Relaxed structures: F-43m TiPtGe(110) on Pm-3m BaZrO3(110)

1 cell of TiPtGe(110) on 1 of BaZrO3(110), with [1-10] along [001]; the film is strained by −0.1% and −0.1% in the plane and +0.1% along its normal. The learned potential PET-MAD placed the film on the substrate, for up to three pairs of terminations. DFT then relaxed up to 6 Å on each side of the interface, with the rest of the substrate held and the rest of the film rigid, and the same atoms of each slab alone.

The interface (7 Ba, 11 Ge, 21 O, 11 Pt, 11 Ti and 7 Zr atoms), relaxed in r2SCAN+rVV10:
68
Lattice="4.1947 0 0 0 5.9322 0 0 0 56" pbc="T T F"
O 2.1 4.788 6.708
Ba 0.002 0.053 7.703
O 0.003 2.798 7.65
Zr 2.099 3.191 7.775
O 2.098 1.334 9.097
O 2.096 4.259 9.423
Zr 2.097 0.036 10.706
O 0.001 5.914 10.705
Ba 0.001 2.973 10.752
O 2.097 1.483 12.205
O 2.097 4.449 12.205
Ba 0 0 13.688
O 0 2.966 13.688
Zr 2.097 2.966 13.688
O 2.097 1.483 15.171
O 2.097 4.449 15.171
O 0 0 16.654
Zr 2.097 0 16.654
Ba 0 2.966 16.654
O 2.097 1.483 18.137
O 2.097 4.449 18.137
Ba 0 0 19.62
O 0 2.966 19.62
Zr 2.097 2.966 19.62
O 2.097 1.483 21.103
O 2.097 4.449 21.103
O 0 0.016 22.585
Ba 0 2.975 22.553
Zr 2.097 5.927 22.59
O 2.097 4.283 23.908
O 2.097 1.326 24.221
O 0 2.923 25.372
Zr 2.097 3.01 25.47
Ba 4.194 0.091 25.639
O 2.097 4.729 26.645
Ge 2.096 1.624 28.288
Ti 2.096 4.519 28.445
Pt 4.194 3.092 28.543
Pt 2.096 0.172 30.509
Ti 4.193 1.639 30.488
Ge 4.193 4.654 30.503
Ge 2.096 1.672 32.594
Pt 4.193 3.152 32.587
Ti 2.096 4.63 32.579
Pt 2.097 0.179 34.681
Ti 4.194 1.663 34.681
Ge 4.193 4.629 34.683
Ge 2.095 1.663 36.784
Pt 4.194 3.145 36.782
Ti 2.096 4.629 36.782
Pt 2.097 0.179 38.883
Ti 4.194 1.663 38.883
Ge 4.193 4.629 38.885
Ge 2.095 1.663 40.985
Pt 4.194 3.145 40.984
Ti 2.096 4.629 40.984
Pt 2.097 0.179 43.084
Ti 4.194 1.663 43.084
Ge 4.193 4.629 43.086
Ge 2.095 1.669 45.17
Pt 4.192 3.152 45.184
Ti 2.096 4.63 45.168
Pt 2.094 0.168 47.251
Ti 4.193 1.65 47.29
Ge 4.192 4.652 47.25
Pt 4.192 3.13 49.244
Ti 2.096 4.613 49.322
Ge 2.09 1.675 49.411

The strained slab of F-43m TiPtGe(110) alone (11 Ge, 11 Pt and 11 Ti atoms), relaxed in r2SCAN+rVV10:
33
Lattice="4.1947 0 0 0 5.9322 0 0 0 34.56" pbc="T T F"
Ge 2.092 1.54 6.736
Ti 2.092 4.565 6.83
Pt 4.189 3.071 6.914
Pt 2.092 0.033 8.907
Ti 4.19 1.534 8.858
Ge 4.189 4.534 8.909
Ge 2.092 1.546 10.985
Pt 4.19 3.03 10.985
Ti 2.092 4.5 10.992
Pt 2.093 0.06 13.081
Ti 4.19 1.544 13.082
Ge 4.189 4.511 13.083
Ge 2.092 1.545 15.184
Pt 4.191 3.027 15.182
Ti 2.092 4.51 15.182
Pt 2.093 0.06 17.283
Ti 4.19 1.544 17.283
Ge 4.189 4.511 17.285
Ge 2.092 1.545 19.385
Pt 4.191 3.027 19.384
Ti 2.092 4.51 19.384
Pt 2.093 0.06 21.484
Ti 4.19 1.544 21.484
Ge 4.189 4.511 21.486
Ge 2.091 1.551 23.57
Pt 4.188 3.034 23.584
Ti 2.092 4.512 23.568
Pt 2.09 0.049 25.651
Ti 4.189 1.532 25.69
Ge 4.189 4.534 25.65
Pt 4.188 3.012 27.644
Ti 2.093 4.495 27.722
Ge 2.087 1.556 27.811
